Relaxed structures from a DFT study of CHCHCO adsorbed on Ru(0001)

They can include metastable forms and reference structures, such as a clean host or a free molecule. Learned potentials proposed many of the starting structures, and made any amorphous part.

A slab (C3H2ORu64), relaxed in rev-vdW-DF2 with the first 32 atoms held:
70
Lattice="10.8425 0 0 -5.4212 9.3898 0 0 0 22.5" pbc="T T F"
Ru 0 1.565 6
Ru 2.711 1.565 6
Ru 5.421 1.565 6
Ru 8.132 1.565 6
Ru -1.355 3.912 6
Ru 1.355 3.912 6
Ru 4.066 3.912 6
Ru 6.777 3.912 6
Ru -2.711 6.26 6
Ru 0 6.26 6
Ru 2.711 6.26 6
Ru 5.421 6.26 6
Ru -4.066 8.607 6
Ru -1.355 8.607 6
Ru 1.355 8.607 6
Ru 4.066 8.607 6
Ru 1.355 0.783 8.138
Ru 4.066 0.783 8.138
Ru 6.777 0.783 8.138
Ru 9.487 0.783 8.138
Ru 0 3.13 8.138
Ru 2.711 3.13 8.138
Ru 5.421 3.13 8.138
Ru 8.132 3.13 8.138
Ru -1.355 5.477 8.138
Ru 1.355 5.477 8.138
Ru 4.066 5.477 8.138
Ru 6.777 5.477 8.138
Ru -2.711 7.825 8.138
Ru 0 7.825 8.138
Ru 2.711 7.825 8.138
Ru 5.421 7.825 8.138
Ru 2.723 1.563 10.249
Ru 8.128 1.564 10.248
Ru 4.069 8.618 10.245
Ru 0.007 1.562 10.272
Ru 5.424 1.562 10.279
Ru -1.348 3.909 10.268
Ru 1.365 3.905 10.27
Ru 4.067 3.91 10.27
Ru 6.787 3.911 10.272
Ru 5.426 6.245 10.26
Ru -2.703 6.255 10.27
Ru 0.005 6.252 10.265
Ru 2.716 6.266 10.282
Ru -4.058 8.603 10.27
Ru -1.352 8.601 10.279
Ru 1.365 8.603 10.282
Ru 4.106 0.789 12.328
Ru 6.748 0.8 12.324
Ru 0.003 3.124 12.337
Ru 2.7 3.115 12.331
Ru 5.43 3.147 12.329
Ru 8.145 3.111 12.329
Ru 4.066 5.432 12.329
Ru 6.776 5.444 12.325
Ru -1.344 5.464 12.327
Ru 1.356 5.471 12.332
Ru 0.027 7.816 12.324
Ru 1.351 0.82 12.393
Ru 9.479 0.84 12.395
Ru -2.674 7.829 12.377
Ru 2.685 7.802 12.37
Ru 5.408 7.768 12.37
C 4.18 8.813 13.865
C -4.183 8.872 13.969
O -3.05 8.357 14.371
H 3.257 8.405 14.376
C 5.4 8.396 14.495
H 5.414 7.677 15.323

A slab (C3H2ORu64), relaxed in rev-vdW-DF2 with the first 32 atoms held:
70
Lattice="10.8425 0 0 -5.4212 9.3898 0 0 0 22.5" pbc="T T F"
Ru 0 1.565 6
Ru 2.711 1.565 6
Ru 5.421 1.565 6
Ru 8.132 1.565 6
Ru -1.355 3.912 6
Ru 1.355 3.912 6
Ru 4.066 3.912 6
Ru 6.777 3.912 6
Ru -2.711 6.26 6
Ru 0 6.26 6
Ru 2.711 6.26 6
Ru 5.421 6.26 6
Ru -4.066 8.607 6
Ru -1.355 8.607 6
Ru 1.355 8.607 6
Ru 4.066 8.607 6
Ru 1.355 0.783 8.138
Ru 4.066 0.783 8.138
Ru 6.777 0.783 8.138
Ru 9.487 0.783 8.138
Ru 0 3.13 8.138
Ru 2.711 3.13 8.138
Ru 5.421 3.13 8.138
Ru 8.132 3.13 8.138
Ru -1.355 5.477 8.138
Ru 1.355 5.477 8.138
Ru 4.066 5.477 8.138
Ru 6.777 5.477 8.138
Ru -2.711 7.825 8.138
Ru 0 7.825 8.138
Ru 2.711 7.825 8.138
Ru 5.421 7.825 8.138
Ru 4.077 3.899 10.237
Ru 6.776 3.896 10.226
Ru 0.009 1.555 10.271
Ru 2.713 1.565 10.274
Ru 5.428 1.559 10.273
Ru 8.144 1.565 10.272
Ru -1.353 3.918 10.276
Ru 1.369 3.912 10.268
Ru 2.726 6.248 10.276
Ru 5.429 6.249 10.268
Ru -2.716 6.257 10.274
Ru 0.004 6.261 10.271
Ru -4.053 8.618 10.268
Ru -1.341 8.611 10.273
Ru 1.366 8.605 10.286
Ru 4.062 8.614 10.26
Ru 1.358 0.829 12.333
Ru 4.08 0.809 12.329
Ru 6.778 0.807 12.331
Ru 9.483 0.825 12.33
Ru 0.008 3.131 12.329
Ru 2.718 3.156 12.33
Ru 5.426 3.156 12.322
Ru 8.125 3.151 12.321
Ru -1.329 5.458 12.333
Ru 1.331 5.463 12.33
Ru 0.03 7.84 12.324
Ru 4.052 5.493 12.409
Ru 6.798 5.481 12.39
Ru -2.676 7.835 12.364
Ru 2.686 7.83 12.352
Ru 5.392 7.861 12.39
C 4.256 6.776 13.988
C 6.753 6.775 13.99
O -2.964 7.313 14.38
H 3.365 7.147 14.545
C 5.494 7.228 14.539
H 5.525 7.942 15.372

A slab (C3H2ORu64), relaxed in rev-vdW-DF2 with the first 32 atoms held:
70
Lattice="10.8425 0 0 -5.4212 9.3898 0 0 0 22.5" pbc="T T F"
Ru 0 1.565 6
Ru 2.711 1.565 6
Ru 5.421 1.565 6
Ru 8.132 1.565 6
Ru -1.355 3.912 6
Ru 1.355 3.912 6
Ru 4.066 3.912 6
Ru 6.777 3.912 6
Ru -2.711 6.26 6
Ru 0 6.26 6
Ru 2.711 6.26 6
Ru 5.421 6.26 6
Ru -4.066 8.607 6
Ru -1.355 8.607 6
Ru 1.355 8.607 6
Ru 4.066 8.607 6
Ru 1.355 0.783 8.138
Ru 4.066 0.783 8.138
Ru 6.777 0.783 8.138
Ru 9.487 0.783 8.138
Ru 0 3.13 8.138
Ru 2.711 3.13 8.138
Ru 5.421 3.13 8.138
Ru 8.132 3.13 8.138
Ru -1.355 5.477 8.138
Ru 1.355 5.477 8.138
Ru 4.066 5.477 8.138
Ru 6.777 5.477 8.138
Ru -2.711 7.825 8.138
Ru 0 7.825 8.138
Ru 2.711 7.825 8.138
Ru 5.421 7.825 8.138
Ru 0.022 1.556 10.246
Ru 2.725 1.571 10.249
Ru 5.425 6.25 10.25
Ru 5.43 1.558 10.274
Ru 8.131 1.567 10.258
Ru -1.34 3.904 10.284
Ru 1.36 3.907 10.283
Ru 4.076 3.911 10.277
Ru 6.786 3.912 10.272
Ru -2.707 6.254 10.269
Ru 0.005 6.259 10.264
Ru 2.713 6.26 10.28
Ru -4.06 8.607 10.27
Ru -1.347 8.604 10.269
Ru 1.36 8.602 10.269
Ru 4.071 8.603 10.267
Ru 4.048 0.78 12.328
Ru 6.76 0.797 12.323
Ru 2.751 3.148 12.325
Ru 5.436 3.117 12.329
Ru 8.103 3.148 12.329
Ru 4.059 5.44 12.326
Ru -1.357 5.479 12.331
Ru 1.338 5.459 12.327
Ru 6.78 5.496 12.329
Ru -2.714 7.827 12.332
Ru -0.012 7.822 12.326
Ru 1.417 0.763 12.394
Ru 9.452 0.82 12.374
Ru -0.003 3.163 12.368
Ru 2.698 7.791 12.377
Ru 5.463 7.81 12.391
C 0.131 1.356 13.868
C 4.36 8.57 13.966
H 0.239 2.358 14.38
O 3.344 7.85 14.368
C 10.004 0.507 14.497
H 9.376 0.853 15.328
